Relaxed structures: P-3m1 MgBr2(0001) on F-43m GaAs(111)A

4 cells of MgBr2(0001) on 4 of GaAs(111)A, with [2-1-10] along [10-1]; the film is strained by +4.5% and +4.5% in the plane and −2.9% along its normal. The learned potential PET-MAD placed the film on the substrate, for up to three pairs of terminations. DFT then relaxed up to 6 Å on each side of the interface, with the rest of the substrate held and the rest of the film rigid, and the same atoms of each slab alone.

The interface (28 As, 24 Br, 28 Ga and 12 Mg atoms), relaxed in r2SCAN+rVV10:
92
Lattice="7.9899 0 0 3.9949 6.9194 0 0 0 53.76" pbc="T T F"
Ga 7.99 0.002 7.229
As 4 2.304 8.096
As 7.991 2.204 8.52
As 5.91 5.815 8.511
As 10.081 5.816 8.517
Ga 3.998 0.146 9.178
Ga 2.131 3.383 9.172
Ga 5.864 3.388 9.177
Ga 0.01 0 9.739
As 5.997 3.462 11.705
As 9.984 3.462 11.701
As 7.992 6.913 11.705
As 0.001 0.001 12.04
Ga 1.998 1.153 12.594
Ga 5.992 1.153 12.594
Ga 3.995 4.613 12.594
Ga 7.99 4.613 12.594
As 1.998 1.153 15.04
As 5.992 1.153 15.04
As 3.995 4.613 15.04
As 7.99 4.613 15.04
Ga 3.995 2.307 15.856
Ga 7.99 2.307 15.856
Ga 5.992 5.766 15.856
Ga 9.987 5.766 15.856
As 3.995 2.307 18.302
As 7.99 2.307 18.302
As 5.992 5.766 18.302
As 9.987 5.766 18.302
Ga 0 0 19.117
Ga 3.995 0 19.117
Ga 1.998 3.46 19.117
Ga 5.992 3.46 19.117
As 0 0 21.564
As 3.995 0 21.564
As 1.998 3.46 21.564
As 5.992 3.46 21.564
Ga 1.998 1.153 22.379
Ga 5.992 1.153 22.379
Ga 3.995 4.613 22.379
Ga 7.99 4.613 22.379
As 1.991 1.151 24.817
As 6.006 1.156 24.816
As 4.003 4.625 24.816
As 8.001 4.621 24.836
Ga 3.997 2.309 25.601
Ga 7.994 2.306 25.68
Ga 5.992 5.772 25.68
Ga 10.008 5.78 25.684
As 3.986 2.304 28.094
As 7.984 2.036 28.159
Ga 6.135 3.544 28.235
Ga 9.837 3.571 28.236
As 5.753 5.899 28.158
As 10.281 5.938 28.162
Ga 8.009 6.737 28.236
Br 3.997 0.016 31.531
Br 7.992 0.013 31.538
Br 2.003 3.469 31.531
Br 5.99 3.469 31.531
Mg 3.997 2.318 32.977
Mg 7.992 2.299 32.962
Mg 5.976 5.789 32.962
Mg 10.007 5.788 32.961
Br 2.006 1.169 34.411
Br 5.989 1.169 34.411
Br 3.997 4.618 34.411
Br 7.992 4.626 34.384
Br 3.995 0.015 37.613
Br 7.99 0.015 37.613
Br 5.993 3.474 37.613
Br 9.988 3.474 37.613
Mg 3.996 2.321 39.048
Mg 7.991 2.321 39.048
Mg 5.993 5.781 39.048
Mg 9.988 5.781 39.048
Br 1.998 1.168 40.484
Br 5.993 1.168 40.484
Br 3.995 4.627 40.484
Br 7.99 4.627 40.484
Br 3.988 0.017 43.722
Br 7.983 0.017 43.722
Br 5.986 3.477 43.722
Br 9.981 3.477 43.722
Mg 3.985 2.325 45.157
Mg 7.98 2.325 45.157
Mg 5.983 5.785 45.157
Mg 9.978 5.785 45.157
Br 1.991 1.17 46.601
Br 5.986 1.17 46.601
Br 3.989 4.63 46.601
Br 7.984 4.63 46.601

The strained slab of P-3m1 MgBr2(0001) alone (24 Br and 12 Mg atoms), relaxed in r2SCAN+rVV10:
36
Lattice="7.9899 0 0 3.9949 6.9194 0 0 0 28.8" pbc="T T F"
Br 3.998 0.02 6.855
Br 7.993 0.02 6.855
Br 5.995 3.48 6.855
Br 9.99 3.48 6.855
Mg 3.997 2.328 8.299
Mg 7.992 2.328 8.299
Mg 5.994 5.788 8.299
Mg 9.989 5.788 8.299
Br 2.001 1.173 9.735
Br 5.996 1.173 9.735
Br 3.998 4.633 9.735
Br 7.993 4.633 9.735
Br 4.001 0.018 12.956
Br 7.996 0.018 12.956
Br 5.998 3.478 12.956
Br 9.993 3.478 12.956
Mg 4.001 2.325 14.392
Mg 7.996 2.325 14.392
Mg 5.999 5.785 14.392
Mg 9.994 5.785 14.392
Br 2.004 1.171 15.828
Br 5.998 1.171 15.828
Br 4.001 4.631 15.828
Br 7.996 4.631 15.828
Br 3.994 0.021 19.066
Br 7.989 0.021 19.066
Br 5.992 3.481 19.066
Br 9.986 3.481 19.066
Mg 3.991 2.329 20.501
Mg 7.986 2.329 20.501
Mg 5.988 5.788 20.501
Mg 9.983 5.788 20.501
Br 1.997 1.173 21.945
Br 5.992 1.173 21.945
Br 3.994 4.633 21.945
Br 7.989 4.633 21.945

The interface (28 As, 24 Br, 28 Ga and 12 Mg atoms), relaxed in r2SCAN+rVV10:
92
Lattice="7.9899 0 0 3.9949 6.9194 0 0 0 53.76" pbc="T T F"
As 4.051 2.331 6.701
As 7.944 2.33 6.703
As 5.997 5.704 6.698
Ga 0.418 0.232 7.8
Ga 3.59 0.231 7.797
Ga 2.004 2.982 7.797
Ga 5.997 3.459 7.778
As 5.994 3.458 10.232
As 9.989 3.481 10.206
As 8.008 6.909 10.21
As 11.969 6.908 10.209
Ga 1.998 1.155 11.034
Ga 5.993 1.17 11.03
Ga 4.011 4.605 11.031
Ga 7.975 4.605 11.03
As 1.998 1.153 13.488
As 5.992 1.153 13.488
As 3.995 4.613 13.488
As 7.99 4.613 13.488
Ga 3.995 2.307 14.303
Ga 7.99 2.307 14.303
Ga 5.992 5.766 14.303
Ga 9.987 5.766 14.303
As 3.995 2.307 16.75
As 7.99 2.307 16.75
As 5.992 5.766 16.75
As 9.987 5.766 16.75
Ga 0 0 17.565
Ga 3.995 0 17.565
Ga 1.998 3.46 17.565
Ga 5.992 3.46 17.565
As 0 0 20.011
As 3.995 0 20.011
As 1.998 3.46 20.011
As 5.992 3.46 20.011
Ga 1.998 1.153 20.827
Ga 5.992 1.153 20.827
Ga 3.995 4.613 20.827
Ga 7.99 4.613 20.827
As 1.998 1.153 23.273
As 5.992 1.153 23.273
As 3.995 4.613 23.273
As 7.99 4.613 23.273
Ga 7.991 2.306 23.74
Ga 3.997 2.337 24.206
Ga 5.968 5.753 24.203
Ga 10.014 5.754 24.204
As 8.001 2.322 26.024
As 4.014 2.418 26.777
As 5.929 5.74 26.778
As 10.088 5.74 26.776
Ga 4.016 0.02 26.949
Ga 8.016 0.403 27.513
Ga 6.344 3.299 27.509
Ga 9.665 3.285 27.502
As 8.012 2.338 29.252
Br 4.057 0.145 32.028
Br 10.076 3.621 32.047
Br 0.064 0.094 32.066
Br 6.023 3.626 32.052
Mg 8.052 2.449 33.428
Mg 4.057 2.458 33.498
Mg 6.051 5.906 33.509
Mg 10.054 5.905 33.505
Br 2.055 1.305 34.913
Br 6.062 1.304 34.912
Br 8.054 4.749 34.915
Br 4.056 4.752 34.965
Br 4.057 0.151 38.141
Br 8.052 0.151 38.141
Br 6.055 3.611 38.141
Br 10.05 3.611 38.141
Mg 4.058 2.458 39.576
Mg 8.053 2.458 39.576
Mg 6.055 5.917 39.576
Mg 10.05 5.917 39.576
Br 2.06 1.304 41.012
Br 6.055 1.304 41.012
Br 4.057 4.764 41.012
Br 8.052 4.764 41.012
Br 4.05 0.153 44.25
Br 8.045 0.153 44.25
Br 6.048 3.613 44.25
Br 10.043 3.613 44.25
Mg 4.047 2.461 45.685
Mg 8.042 2.461 45.685
Mg 6.045 5.921 45.685
Mg 10.04 5.921 45.685
Br 2.053 1.306 47.129
Br 6.048 1.306 47.129
Br 4.051 4.766 47.129
Br 8.046 4.766 47.129
